Relaxed point defects in Ra2SiS4 (P21/m)

Each is one defect in a periodic cell, named by the atoms that it adds and removes. Nearby atoms may have rearranged, and its site needn't be the most stable one. Unless it was free, the lattice is the bulk crystal's, which may come from another functional.

P in place of one S atom (PRa16S31Si8, charge +1), loosely relaxed in r2SCAN:
56
Lattice="-3.8499 6.8813 -8.7219 -3.8499 -6.8813 -8.7219 -13.565 0 0.0584" pbc="T T T"
S -8.457 0.006 -14.96
S -16.077 0.24 -14.627
S -11.451 1.731 -14.377
P -17.954 1.434 -14.297
Ra -18.06 -2.048 -13.715
Ra -10.921 -1.707 -13.74
Ra -7.327 1.699 -12.29
Ra -14.224 1.761 -12.336
S -13.708 -1.661 -11.809
S -6.884 -1.736 -11.705
S -16.611 -3.47 -11.092
S -9.858 -3.385 -11.118
S -16.715 -0.081 -11.11
S -9.821 0.006 -11.102
S -16.646 3.483 -11.073
S -9.822 3.487 -11.061
Si -15.49 -1.733 -10.627
Si -8.685 -1.706 -10.583
Si -15.456 5.162 -10.57
Si -8.681 5.196 -10.559
S -12.751 -5.108 -9.118
Ra -11.965 -1.57 -9.123
Ra -5.154 -1.778 -9.017
Ra -11.983 5.194 -8.998
Ra -5.173 5.171 -9.008
S -5.988 -5.154 -8.882
S -6.091 1.748 -8.93
S -12.887 1.776 -8.932
S -15.174 -1.755 -8.492
S -8.41 -1.714 -8.464
Ra -9.204 -5.072 -8.431
Ra -16.158 1.656 -8.387
S -15.202 5.182 -8.445
S -8.448 5.24 -8.418
Ra -16.079 -5.222 -8.343
Ra -9.316 1.76 -8.344
Si -12.642 -4.836 -7.063
Si -12.618 1.735 -6.81
Si -5.806 1.722 -6.807
Si -5.756 -5.175 -6.742
S -11.292 -3.377 -6.455
S -4.665 0.007 -6.312
S -11.415 0.068 -6.307
S -4.61 3.397 -6.292
S -11.516 3.467 -6.258
S -4.559 -3.5 -6.221
S -14.435 1.598 -5.681
S -7.594 1.74 -5.649
Ra -13.826 -1.687 -4.969
Ra -7.073 -1.742 -4.99
Ra -10.297 1.743 -3.688
Ra -3.598 1.656 -3.683
S -9.806 -1.745 -2.996
S -3.027 -1.674 -2.979
S -12.749 -0.018 -2.374
S -6.027 -0.014 -2.359

P in place of one S atom (PRa16S31Si8, charge +3), loosely relaxed in r2SCAN:
56
Lattice="-3.8499 6.8813 -8.7219 -3.8499 -6.8813 -8.7219 -13.565 0 0.0584" pbc="T T T"
S -15.089 -0.031 -15.069
S -8.316 0.051 -14.944
S -11.359 1.725 -14.369
P -17.652 2.261 -14.153
Ra -17.79 -1.88 -13.729
Ra -10.903 -1.72 -13.747
Ra -14.011 1.656 -12.21
Ra -7.391 1.707 -12.215
S -13.667 -1.705 -11.776
S -6.924 -1.764 -11.723
S -16.608 -3.451 -11.15
S -16.674 -0.029 -11.185
S -9.917 -3.435 -11.078
S -9.876 -0.057 -11.069
S -9.846 3.443 -11.06
S -16.711 3.506 -11.139
Si -15.482 -1.729 -10.668
Si -15.471 5.162 -10.666
Si -8.711 -1.764 -10.561
Si -8.704 5.16 -10.54
Ra -5.183 -1.748 -9.057
Ra -11.975 5.056 -9.096
S -12.746 -5.155 -9.02
Ra -11.992 -1.694 -9.048
S -12.889 1.678 -8.958
S -6.091 1.679 -8.958
Ra -5.158 5.199 -9.035
S -5.925 -5.164 -8.878
S -15.246 -1.704 -8.536
S -15.194 5.183 -8.53
Ra -9.123 -5.211 -8.412
Ra -16.073 -5.146 -8.406
S -8.453 -1.802 -8.431
Ra -16.177 1.743 -8.435
S -8.408 5.167 -8.431
Ra -9.306 1.659 -8.325
Si -12.478 -5.43 -7.013
Si -12.64 1.698 -6.833
Si -5.802 1.693 -6.841
Si -5.681 -5.161 -6.745
S -11.54 -0.034 -6.278
S -4.568 0.029 -6.332
S -11.435 3.362 -6.319
S -4.637 3.404 -6.344
S -4.466 -3.483 -6.242
S -12.046 -3.55 -5.885
S -7.561 1.667 -5.652
S -14.474 1.833 -5.735
Ra -7.01 -1.737 -5.017
Ra -14.274 -1.265 -4.949
Ra -10.259 1.683 -3.728
Ra -3.675 1.767 -3.692
S -9.836 -1.808 -3.106
S -3.077 -1.689 -2.974
S -6.054 -0.053 -2.352
S -12.739 0.022 -2.402

P in place of one S atom (PRa16S31Si8, charge +2, atomic moments summing to 0.5 μB), loosely relaxed in r2SCAN:
56
Lattice="-3.8499 6.8813 -8.7219 -3.8499 -6.8813 -8.7219 -13.565 0 0.0584" pbc="T T T"
S -8.397 0.023 -14.963
S -16.083 0.199 -14.579
S -11.412 1.719 -14.377
P -17.86 1.314 -14.26
Ra -18.094 -2.152 -13.663
Ra -10.892 -1.709 -13.748
Ra -7.413 1.72 -12.244
Ra -14.057 1.769 -12.218
S -13.691 -1.659 -11.805
S -6.915 -1.718 -11.694
S -16.653 3.471 -11.15
S -16.602 -3.47 -11.101
S -9.879 -3.387 -11.097
S -16.696 -0.077 -11.13
S -9.859 0.006 -11.078
S -9.857 3.497 -11.062
Si -15.478 -1.73 -10.633
Si -8.712 -1.704 -10.564
Si -15.475 5.161 -10.621
Si -8.703 5.205 -10.555
S -12.75 -5.151 -9.072
Ra -11.969 -1.59 -9.101
Ra -5.164 -1.753 -9.016
Ra -11.977 5.152 -9.028
Ra -5.19 5.172 -9.023
S -5.96 -5.151 -8.885
S -6.084 1.749 -8.938
S -12.897 1.769 -8.939
S -15.177 -1.756 -8.499
S -15.221 5.171 -8.493
Ra -16.117 -5.183 -8.392
Ra -9.152 -5.085 -8.428
S -8.425 -1.719 -8.447
Ra -16.182 1.676 -8.403
S -8.464 5.244 -8.418
Ra -9.297 1.772 -8.33
Si -12.554 -4.857 -7.059
Si -12.63 1.742 -6.814
Si -5.804 1.731 -6.813
Si -5.717 -5.166 -6.743
S -11.301 -3.394 -6.368
S -4.654 0.018 -6.325
S -11.427 0.076 -6.314
S -4.602 3.407 -6.308
S -11.541 3.482 -6.269
S -4.534 -3.484 -6.222
S -14.462 1.598 -5.708
S -7.582 1.747 -5.642
Ra -7.062 -1.717 -5.014
Ra -13.903 -1.568 -4.982
Ra -3.658 1.653 -3.695
Ra -10.285 1.756 -3.727
S -9.811 -1.74 -3.023
S -3.057 -1.676 -2.987
S -12.754 -0.001 -2.4
S -6.052 -0.007 -2.354
